Relaxed structures from a DFT study of these cases:
- In in place of one Si atom in the top plane of the Si-terminated tetragonal MoSi2(112) surface
- In in place of one Si atom 0.5 Å below the Si-terminated tetragonal MoSi2(112) surface
- In in place of one Si atom 2.5 Å below the Si-terminated tetragonal MoSi2(112) surface
- In in place of one Si atom 4.4 Å below the Si-terminated tetragonal MoSi2(112) surface

They can include metastable forms, forms that only their symmetry keeps from distorting, and reference structures, such as a clean host or a free molecule. Many lattices were held, and may come from another functional. Learned potentials proposed many of the starting structures, and made any amorphous part.

A slab (1 In, 20 Mo and 47 Si atoms), relaxed in rev-vdW-DF2 with the first 20 atoms held:
68
Lattice="9.0932 0 0 -4.5466 9.0856 0 0 0 24" pbc="T T F"
Si 2.273 3.452 5.5
Si 6.82 3.452 5.5
Si -2.273 7.995 5.5
Si 2.273 7.995 5.5
Si 0 2.289 6.172
Si 4.546 2.289 6.172
Si 0 6.832 6.172
Si 4.546 6.832 6.172
Mo 2.273 1.168 6.82
Mo 6.82 1.168 6.82
Mo -2.273 5.711 6.82
Mo 2.273 5.711 6.82
Si 0 0.047 7.468
Si 4.546 0.047 7.468
Si 0 4.59 7.468
Si 4.546 4.59 7.468
Si 2.273 3.426 8.141
Si 6.82 3.426 8.141
Si -2.273 7.969 8.141
Si 2.273 7.969 8.141
Mo 0.001 2.293 8.788
Mo 4.546 2.293 8.787
Mo 0 6.835 8.786
Mo 4.547 6.835 8.786
Si 2.273 1.164 9.405
Si 6.82 1.162 9.403
Si -2.273 5.704 9.401
Si 2.273 5.702 9.404
Si 0 0.009 10.097
Si 4.547 0.008 10.099
Si 0.002 4.549 10.101
Si 4.545 4.549 10.101
Mo 6.817 3.421 10.737
Mo -2.273 7.968 10.738
Mo 2.272 7.963 10.734
Mo 2.274 3.421 10.755
Si 0.005 2.305 11.444
Si 4.542 2.303 11.44
Si 0.003 6.842 11.429
Si 4.549 6.845 11.43
Si 2.272 1.149 12.079
Si 6.82 1.137 12.072
Si -2.275 5.685 12.071
Si 2.275 5.675 12.077
Mo 4.551 0.012 12.706
Mo 9.084 0.013 12.703
Mo -0.006 4.563 12.706
Mo 4.551 4.56 12.711
Si 6.834 3.394 13.293
Si -2.262 7.947 13.297
Si 2.283 7.934 13.295
Si 2.259 3.408 13.39
Si 0.007 2.297 14.242
Si 4.521 2.287 14.199
Si -0.02 6.825 14.198
Si 4.53 6.834 14.179
Mo 2.271 1.056 14.616
Mo 6.815 1.107 14.625
Mo -2.276 5.659 14.621
Mo 2.277 5.693 14.629
Si 4.491 0.035 15.304
Si 9.031 0.029 15.298
Si -0.031 4.57 15.31
Si 4.526 4.599 15.308
Si 6.651 3.334 15.751
Si -2.527 7.85 15.755
Si 2.02 7.882 15.756
In 2.237 3.231 16.362

A slab (1 In, 20 Mo and 47 Si atoms), relaxed in rev-vdW-DF2 with the first 20 atoms held:
68
Lattice="9.0932 0 0 -4.5466 9.0856 0 0 0 24" pbc="T T F"
Si 2.273 3.452 5.5
Si 6.82 3.452 5.5
Si -2.273 7.995 5.5
Si 2.273 7.995 5.5
Si 0 2.289 6.172
Si 4.546 2.289 6.172
Si 0 6.832 6.172
Si 4.546 6.832 6.172
Mo 2.273 1.168 6.82
Mo 6.82 1.168 6.82
Mo -2.273 5.711 6.82
Mo 2.273 5.711 6.82
Si 0 0.047 7.468
Si 4.546 0.047 7.468
Si 0 4.59 7.468
Si 4.546 4.59 7.468
Si 2.273 3.426 8.141
Si 6.82 3.426 8.141
Si -2.273 7.969 8.141
Si 2.273 7.969 8.141
Mo 0.001 2.293 8.788
Mo 4.546 2.293 8.789
Mo 0 6.835 8.787
Mo 4.547 6.835 8.787
Si 2.273 1.165 9.406
Si 6.82 1.162 9.403
Si -2.273 5.704 9.401
Si 2.274 5.702 9.404
Si 0.001 0.009 10.097
Si 4.548 0.009 10.098
Si 0.002 4.55 10.101
Si 4.545 4.549 10.101
Mo 6.819 3.421 10.737
Mo -2.273 7.968 10.738
Mo 2.273 7.964 10.735
Mo 2.273 3.421 10.756
Si 0.003 2.305 11.441
Si 4.541 2.305 11.442
Si 0.003 6.845 11.43
Si 4.548 6.844 11.428
Si 6.82 1.137 12.072
Si 2.273 1.15 12.081
Si -2.272 5.685 12.069
Si 2.273 5.676 12.079
Mo 4.551 0.012 12.707
Mo 9.085 0.011 12.703
Mo -0.004 4.561 12.709
Mo 4.552 4.562 12.707
Si 6.812 3.394 13.29
Si -2.263 7.948 13.297
Si 2.285 7.934 13.295
Si 2.274 3.409 13.39
Si 0.019 2.293 14.218
Si 4.532 2.295 14.231
Si -0.015 6.83 14.186
Si 4.535 6.829 14.189
Mo 2.269 1.056 14.618
Mo 6.818 1.11 14.623
Mo -2.27 5.66 14.617
Mo 2.278 5.694 14.632
Si 4.498 0.033 15.304
Si 9.036 0.028 15.297
Si 0.005 4.586 15.309
Si 4.563 4.576 15.309
Si 6.876 3.345 15.751
Si -2.503 7.853 15.757
Si 2.042 7.887 15.756
In 2.289 3.231 16.368

A slab (1 In, 20 Mo and 47 Si atoms), relaxed in rev-vdW-DF2 with the first 20 atoms held:
68
Lattice="9.0932 0 0 -4.5466 9.0856 0 0 0 24" pbc="T T F"
Si 2.273 3.452 5.5
Si 6.82 3.452 5.5
Si -2.273 7.995 5.5
Si 2.273 7.995 5.5
Si 0 2.289 6.172
Si 4.546 2.289 6.172
Si 0 6.832 6.172
Si 4.546 6.832 6.172
Mo 2.273 1.168 6.82
Mo 6.82 1.168 6.82
Mo -2.273 5.711 6.82
Mo 2.273 5.711 6.82
Si 0 0.047 7.468
Si 4.546 0.047 7.468
Si 0 4.59 7.468
Si 4.546 4.59 7.468
Si 2.273 3.426 8.141
Si 6.82 3.426 8.141
Si -2.273 7.969 8.141
Si 2.273 7.969 8.141
Mo 0.001 2.296 8.79
Mo 4.547 2.294 8.791
Mo 0 6.833 8.793
Mo 4.547 6.834 8.793
Si 2.274 1.163 9.399
Si 6.819 1.163 9.399
Si -2.27 5.702 9.404
Si 2.271 5.701 9.403
Si 0.001 0.006 10.092
Si 4.548 0.005 10.094
Si 4.547 4.546 10.1
Si 0 4.553 10.132
Mo -2.276 7.965 10.739
Mo 2.276 7.965 10.738
Mo 2.276 3.424 10.751
Mo 6.817 3.423 10.751
Si 0 2.301 11.409
Si 4.546 2.308 11.424
Si 0.002 6.84 11.43
Si 4.549 6.84 11.425
Si 2.279 1.146 12.069
Si 6.814 1.147 12.068
Si -2.278 5.686 12.08
Si 2.279 5.686 12.079
Mo -0.001 0.026 12.699
Mo 4.546 0.012 12.696
Mo 0 4.557 12.739
Mo 4.548 4.551 12.74
Si 2.235 3.428 13.335
Si 6.858 3.427 13.336
Si -2.267 7.946 13.303
Si 2.279 7.947 13.298
Si -0.002 2.229 14.092
Si 4.543 2.258 14.124
Si -0.012 6.808 14.169
Si 4.538 6.86 14.175
Mo 2.287 1.107 14.623
Mo 6.801 1.107 14.624
Mo -2.336 5.69 14.623
Mo 2.338 5.693 14.62
Si 9.046 0.039 15.299
Si 4.539 4.595 15.344
Si -0.044 9.081 15.282
Si 2.436 3.32 15.768
Si 6.616 3.317 15.77
Si -2.485 7.894 15.789
Si 2.12 7.886 15.779
In -0.007 4.603 15.93

A slab (1 In, 20 Mo and 47 Si atoms), relaxed in rev-vdW-DF2 with the first 20 atoms held:
68
Lattice="9.0932 0 0 -4.5466 9.0856 0 0 0 24" pbc="T T F"
Si 2.273 3.452 5.5
Si 6.82 3.452 5.5
Si -2.273 7.995 5.5
Si 2.273 7.995 5.5
Si 0 2.289 6.172
Si 4.546 2.289 6.172
Si 0 6.832 6.172
Si 4.546 6.832 6.172
Mo 2.273 1.168 6.82
Mo 6.82 1.168 6.82
Mo -2.273 5.711 6.82
Mo 2.273 5.711 6.82
Si 0 0.047 7.468
Si 4.546 0.047 7.468
Si 0 4.59 7.468
Si 4.546 4.59 7.468
Si 2.273 3.426 8.141
Si 6.82 3.426 8.141
Si -2.273 7.969 8.141
Si 2.273 7.969 8.141
Mo -0.001 2.296 8.785
Mo 4.549 2.296 8.784
Mo 0.005 6.831 8.788
Mo 4.542 6.832 8.786
Si 2.273 1.16 9.402
Si 6.82 1.157 9.401
Si -2.273 5.701 9.399
Si 2.274 5.706 9.408
Si -0.001 0.01 10.1
Si 4.548 0.01 10.101
Si 0.003 4.554 10.103
Si 4.543 4.553 10.103
Mo 2.272 3.419 10.747
Mo 6.819 3.423 10.742
Mo -2.275 7.965 10.686
Mo 2.273 7.954 10.738
Si -0.001 2.303 11.432
Si 4.549 2.301 11.43
Si 4.56 6.854 11.449
Si -0.007 6.855 11.45
Si 2.274 1.154 12.084
Si 6.82 1.153 12.074
Si -2.276 5.609 12.069
Si 2.272 5.677 12.081
Mo 4.615 0.065 12.691
Mo 9.02 0.056 12.698
Mo 0.001 4.549 12.731
Mo 4.54 4.552 12.728
Si 2.272 3.39 13.327
Si 6.82 3.381 13.333
Si 2.277 7.937 13.303
In -2.255 7.889 13.402
Si -0.024 2.288 14.19
Si 4.534 2.282 14.206
Si 4.479 6.77 14.25
Si 0.01 6.744 14.3
Mo 6.815 1.093 14.659
Mo 2.262 1.177 14.703
Mo 2.273 5.634 14.654
Mo -2.285 5.531 14.753
Si 4.446 0.025 15.316
Si 9.03 0.067 15.313
Si 4.479 4.506 15.337
Si -0.035 4.499 15.355
Si 2.111 3.336 15.829
Si 6.606 3.256 15.828
Si 1.956 7.852 15.771
Si -2.78 7.76 15.97

A slab (1 In, 20 Mo and 47 Si atoms), relaxed in rev-vdW-DF2 with the first 20 atoms held:
68
Lattice="9.0932 0 0 -4.5466 9.0856 0 0 0 24" pbc="T T F"
Si 2.273 3.452 5.5
Si 6.82 3.452 5.5
Si -2.273 7.995 5.5
Si 2.273 7.995 5.5
Si 0 2.289 6.172
Si 4.546 2.289 6.172
Si 0 6.832 6.172
Si 4.546 6.832 6.172
Mo 2.273 1.168 6.82
Mo 6.82 1.168 6.82
Mo -2.273 5.711 6.82
Mo 2.273 5.711 6.82
Si 0 0.047 7.468
Si 4.546 0.047 7.468
Si 0 4.59 7.468
Si 4.546 4.59 7.468
Si 2.273 3.426 8.141
Si 6.82 3.426 8.141
Si -2.273 7.969 8.141
Si 2.273 7.969 8.141
Mo -0.002 2.296 8.783
Mo 4.549 2.296 8.784
Mo 0.005 6.832 8.786
Mo 4.543 6.832 8.787
Si 2.273 1.16 9.403
Si 6.82 1.158 9.401
Si -2.274 5.701 9.399
Si 2.273 5.706 9.408
Si 0 0.01 10.1
Si 4.549 0.01 10.1
Si 0.005 4.553 10.103
Si 4.545 4.554 10.103
Mo 2.275 3.418 10.747
Mo 6.821 3.423 10.742
Mo -2.271 7.965 10.686
Mo 2.273 7.954 10.737
Si -0.003 2.302 11.432
Si 4.548 2.303 11.432
Si -0.014 6.854 11.45
Si 4.552 6.856 11.452
Si 2.274 1.153 12.085
Si 6.821 1.153 12.074
Si -2.272 5.608 12.069
Si 2.276 5.676 12.081
Mo 4.618 0.056 12.697
Mo 9.024 0.064 12.691
Mo 4.544 4.55 12.728
Mo 0.005 4.552 12.73
Si 2.277 3.389 13.328
Si 6.823 3.38 13.333
Si 2.268 7.936 13.301
In -2.293 7.889 13.403
Si 0.004 2.282 14.213
Si 4.562 2.29 14.193
Si 4.535 6.741 14.302
Si 0.065 6.765 14.255
Mo 6.825 1.094 14.658
Mo 2.288 1.177 14.704
Mo 2.273 5.633 14.654
Mo -2.265 5.531 14.753
Si 0.101 0.024 15.316
Si 4.609 0.059 15.306
Si 0.036 4.5 15.341
Si 4.549 4.485 15.345
Si 2.305 3.341 15.835
Si 6.902 3.262 15.836
Si 2.587 7.855 15.77
Si -1.773 7.763 15.974

A slab (1 In, 20 Mo and 47 Si atoms), relaxed in rev-vdW-DF2 with the first 20 atoms held:
68
Lattice="9.0932 0 0 -4.5466 9.0856 0 0 0 24" pbc="T T F"
Si 2.273 3.452 5.5
Si 6.82 3.452 5.5
Si -2.273 7.995 5.5
Si 2.273 7.995 5.5
Si 0 2.289 6.172
Si 4.546 2.289 6.172
Si 0 6.832 6.172
Si 4.546 6.832 6.172
Mo 2.273 1.168 6.82
Mo 6.82 1.168 6.82
Mo -2.273 5.711 6.82
Mo 2.273 5.711 6.82
Si 0 0.047 7.468
Si 4.546 0.047 7.468
Si 0 4.59 7.468
Si 4.546 4.59 7.468
Si 2.273 3.426 8.141
Si 6.82 3.426 8.141
Si -2.273 7.969 8.141
Si 2.273 7.969 8.141
Mo 0 2.305 8.715
Mo 4.547 2.284 8.782
Mo 0 6.833 8.795
Mo 4.546 6.834 8.785
Si 2.261 1.171 9.42
Si 6.832 1.171 9.42
Si -2.276 5.705 9.408
Si 2.276 5.705 9.408
Si 4.547 0.004 10.103
Si 0 4.562 10.104
Si 4.546 4.559 10.1
Si 4.547 9.036 10.081
Mo 2.34 3.459 10.732
Mo 6.751 3.459 10.734
Mo -2.271 7.96 10.754
Mo 2.269 7.96 10.755
Si 4.547 2.3 11.441
Si 0.001 6.845 11.444
Si 4.547 6.824 11.448
In 0.001 2.253 11.508
Si 2.331 1.1 12.122
Si 6.763 1.101 12.125
Si -2.281 5.682 12.095
Si 2.277 5.681 12.094
Mo 4.544 4.547 12.748
Mo -0.002 4.65 12.782
Mo 4.542 8.987 12.804
Mo -0.003 9.085 12.753
Si 2.259 3.397 13.307
Si 6.841 3.398 13.311
Si -2.275 7.917 13.329
Si 2.288 7.917 13.328
Si 4.53 2.288 14.219
Si -0.025 6.818 14.21
Si 4.526 6.795 14.21
Si -0.018 2.29 14.384
Mo 2.277 1.097 14.674
Mo 6.808 1.095 14.678
Mo -2.274 5.637 14.68
Mo 2.268 5.63 14.679
Si 4.503 4.555 15.348
Si 4.486 0.023 15.361
Si -0.04 4.562 15.381
Si 4.482 9.073 15.393
Si 2.141 3.313 15.79
Si 6.606 3.308 15.788
Si -2.507 7.85 15.792
Si 2 7.838 15.782
